Relaxed structures: Pnma BaI2(100) on Fm-3m SrO(100)

1 cell of BaI2(100) on 4 of SrO(100), with [010] along [001]; the film is strained by −2.6% and −3.7% in the plane and +3.4% along its normal. The learned potential PET-MAD placed the film on the substrate, for up to three pairs of terminations. DFT then relaxed up to 6 Å on each side of the interface, with the rest of the substrate held and the rest of the film rigid, and the same atoms of each slab alone.

The interface (10 Ba, 20 I, 28 O and 28 Sr atoms), relaxed in r2SCAN+rVV10:
86
Lattice="3.6408 3.6408 0 -7.2816 7.2816 0 0 0 53.76" pbc="T T F"
Sr 0 0 6.501
Sr -3.641 3.641 6.501
Sr 0 3.641 6.501
Sr -3.641 7.282 6.501
O -1.822 5.457 6.571
O 1.819 5.457 6.571
O -5.462 9.098 6.571
O -1.821 9.098 6.571
O -0.001 0.001 9.052
Sr -1.82 1.822 9.051
Sr 1.821 1.822 9.051
O -3.642 3.642 9.052
O -0.001 3.642 9.052
Sr -5.461 5.463 9.051
Sr -1.82 5.463 9.051
O -3.642 7.283 9.052
Sr 0 0 11.632
O -1.82 1.82 11.632
O 1.82 1.82 11.632
Sr -3.641 3.641 11.632
Sr 0 3.641 11.632
O -5.461 5.461 11.632
O -1.82 5.461 11.632
Sr -3.641 7.282 11.632
O 0 0 14.206
Sr -1.82 1.82 14.206
Sr 1.82 1.82 14.206
O -3.641 3.641 14.206
O 0 3.641 14.206
Sr -5.461 5.461 14.206
Sr -1.82 5.461 14.206
O -3.641 7.282 14.206
Sr 0 0 16.781
O -1.82 1.82 16.781
O 1.82 1.82 16.781
Sr -3.641 3.641 16.781
Sr 0 3.641 16.781
O -5.461 5.461 16.781
O -1.82 5.461 16.781
Sr -3.641 7.282 16.781
Sr 1.821 1.821 19.348
O 0 0 19.375
Sr -1.819 1.819 19.359
O -3.638 3.639 19.387
O -0.004 3.646 19.374
Sr -5.46 5.461 19.35
Sr -1.819 5.461 19.363
O -3.636 7.277 19.365
O -1.818 1.819 21.845
O 1.815 1.827 21.811
O -5.457 5.458 21.822
Sr -3.643 3.644 21.896
Sr 0.01 3.631 21.922
O -1.82 5.461 21.879
Sr -7.275 7.276 21.882
Sr -3.649 7.29 21.911
I -4.108 7.752 25.357
I 0.266 3.382 25.562
Ba -0.062 0.068 26.862
Ba -1.885 5.531 27.123
I -5.076 5.082 28.099
I -2.176 2.182 28.916
I -5.247 8.892 29.569
I -2.293 5.938 30.592
Ba -0.036 3.683 31.615
Ba -5.498 5.504 31.627
I -0.471 0.476 32.651
I -3.391 3.397 33.647
I -3.993 7.634 34.193
I 0.368 3.273 35.192
Ba 3.571 3.708 36.227
Ba -1.889 5.526 36.215
I -5.093 5.093 37.247
I -2.173 2.174 38.249
I -5.215 8.86 38.792
I -2.293 5.938 39.791
Ba -0.036 3.683 40.813
Ba -5.498 5.504 40.826
I -0.471 0.476 41.849
I -3.432 3.439 42.89
I -3.99 7.639 43.555
I 0.381 3.257 44.346
Ba -0.04 0.041 45.278
Ba -1.864 5.508 45.635
I -5.185 5.189 46.93
I -2.266 2.27 47.163

The strained slab of Pnma BaI2(100) alone (10 Ba and 20 I atoms), relaxed in r2SCAN+rVV10:
30
Lattice="3.6408 3.6408 0 -7.2816 7.2816 0 0 0 35.84" pbc="T T F"
I -4.058 7.699 6.973
I 0.274 3.371 7.226
Ba -0.025 0.026 8.483
Ba -1.854 5.498 8.858
I -5.059 5.064 9.788
I -2.149 2.153 10.601
I -5.232 8.871 11.252
I -2.278 5.918 12.286
Ba -0.021 3.663 13.308
Ba -5.483 5.484 13.321
I 3.185 4.096 14.344
I -3.376 3.377 15.34
I -3.978 7.614 15.887
I 0.383 3.252 16.885
Ba 3.586 3.687 17.921
Ba -1.874 5.506 17.908
I -1.437 8.713 18.941
I 1.483 5.795 19.943
I -5.2 8.84 20.486
I -2.278 5.918 21.485
Ba -0.021 3.663 22.507
Ba -5.483 5.484 22.52
I 3.185 4.096 23.543
I -3.417 3.419 24.583
I -3.975 7.619 25.249
I 0.396 3.237 26.04
Ba 3.615 3.662 26.972
Ba -1.849 5.488 27.328
I -1.529 8.809 28.624
I -2.251 2.25 28.857

The interface (10 Ba, 20 I, 28 O and 28 Sr atoms), relaxed in r2SCAN+rVV10:
86
Lattice="3.6408 3.6408 0 -7.2816 7.2816 0 0 0 56" pbc="T T F"
Sr 0 0 7.256
Sr -3.641 3.641 7.256
Sr 0 3.641 7.256
O -1.822 5.457 7.327
O 1.819 5.457 7.327
Sr -3.641 7.282 7.256
O -5.462 9.098 7.327
O -1.821 9.098 7.327
O -0.001 0.001 9.807
Sr -1.82 1.822 9.806
Sr 1.821 1.822 9.806
O -3.642 3.642 9.807
O -0.001 3.642 9.807
Sr -5.461 5.463 9.806
Sr -1.82 5.463 9.806
O -3.642 7.283 9.807
Sr 0 0 12.388
O -1.82 1.82 12.388
O 1.82 1.82 12.388
Sr -3.641 3.641 12.388
Sr 0 3.641 12.388
O -5.461 5.461 12.388
O -1.82 5.461 12.388
Sr -3.641 7.282 12.388
O 0 0 14.962
Sr -1.82 1.82 14.962
Sr 1.82 1.82 14.962
O -3.641 3.641 14.962
O 0 3.641 14.962
Sr -5.461 5.461 14.962
Sr -1.82 5.461 14.962
O -3.641 7.282 14.962
Sr 0 0 17.537
O -1.82 1.82 17.537
O 1.82 1.82 17.537
Sr -3.641 3.641 17.537
Sr 0 3.641 17.537
O -5.461 5.461 17.537
O -1.82 5.461 17.537
Sr -3.641 7.282 17.537
Sr -1.817 1.818 20.114
O -3.634 3.635 20.142
O -0.001 3.643 20.133
Sr -5.457 5.457 20.107
Sr -1.819 5.46 20.114
O -7.279 7.282 20.128
O -3.632 7.273 20.124
Sr -5.453 9.096 20.097
O 1.816 1.831 22.545
O -1.814 1.816 22.622
Sr 0.014 3.629 22.64
O -1.812 5.451 22.617
O -1.816 9.095 22.582
Sr -3.641 3.642 22.674
Sr -7.266 7.27 22.65
Sr -3.633 7.276 22.658
I -4.762 8.197 25.853
I -0.615 7.699 26.5
Ba -2.971 10.047 27.999
Ba -1.5 4.943 28.191
I 0.803 2.637 28.91
I -3.542 6.984 30.056
I 0.703 6.379 30.67
I -3.671 10.751 31.571
Ba 0.406 3.035 32.606
Ba -1.413 8.496 32.593
I -1.849 5.288 33.63
I -4.768 8.21 34.626
I 1.911 5.165 35.172
I -1.01 8.086 36.17
Ba -1.447 4.88 37.206
Ba -3.266 10.339 37.194
I 0.811 2.624 38.226
I -3.55 6.987 39.228
I 0.689 6.391 39.771
I -3.671 10.751 40.77
Ba 0.406 3.035 41.805
Ba -1.413 8.496 41.792
I -1.849 5.288 42.828
I -4.744 8.188 43.706
I 1.905 5.178 44.363
I -1.001 8.083 45.485
Ba -3.31 10.394 46.119
Ba -1.181 4.625 46.519
I 1.199 2.248 47.822
I 0.641 6.446 48.693

The strained slab of Pnma BaI2(100) alone (10 Ba and 20 I atoms), relaxed in r2SCAN+rVV10:
30
Lattice="3.6408 3.6408 0 -7.2816 7.2816 0 0 0 36" pbc="T T F"
I -4.785 8.227 6.508
I -0.584 7.669 7.378
Ba -2.97 10.049 8.676
Ba -1.454 4.896 9.079
I 0.857 2.587 9.709
I -3.52 6.964 10.83
I 0.752 6.33 11.493
I -3.636 10.717 12.37
Ba 0.44 3.001 13.405
Ba -1.379 8.462 13.392
I -1.814 5.255 14.428
I -4.734 8.176 15.425
I 1.945 5.131 15.971
I -0.975 8.052 16.97
Ba -1.413 4.846 18.004
Ba -3.232 10.305 17.992
I 0.845 2.59 19.025
I -3.516 6.953 20.027
I 0.724 6.357 20.57
I -3.636 10.717 21.569
Ba 0.44 3.001 22.604
Ba -1.379 8.462 22.591
I -1.814 5.255 23.627
I -4.71 8.154 24.505
I 1.939 5.144 25.162
I -0.967 8.049 26.284
Ba -3.275 10.361 26.918
Ba -1.147 4.591 27.318
I 1.234 2.214 28.621
I 0.675 6.412 29.492
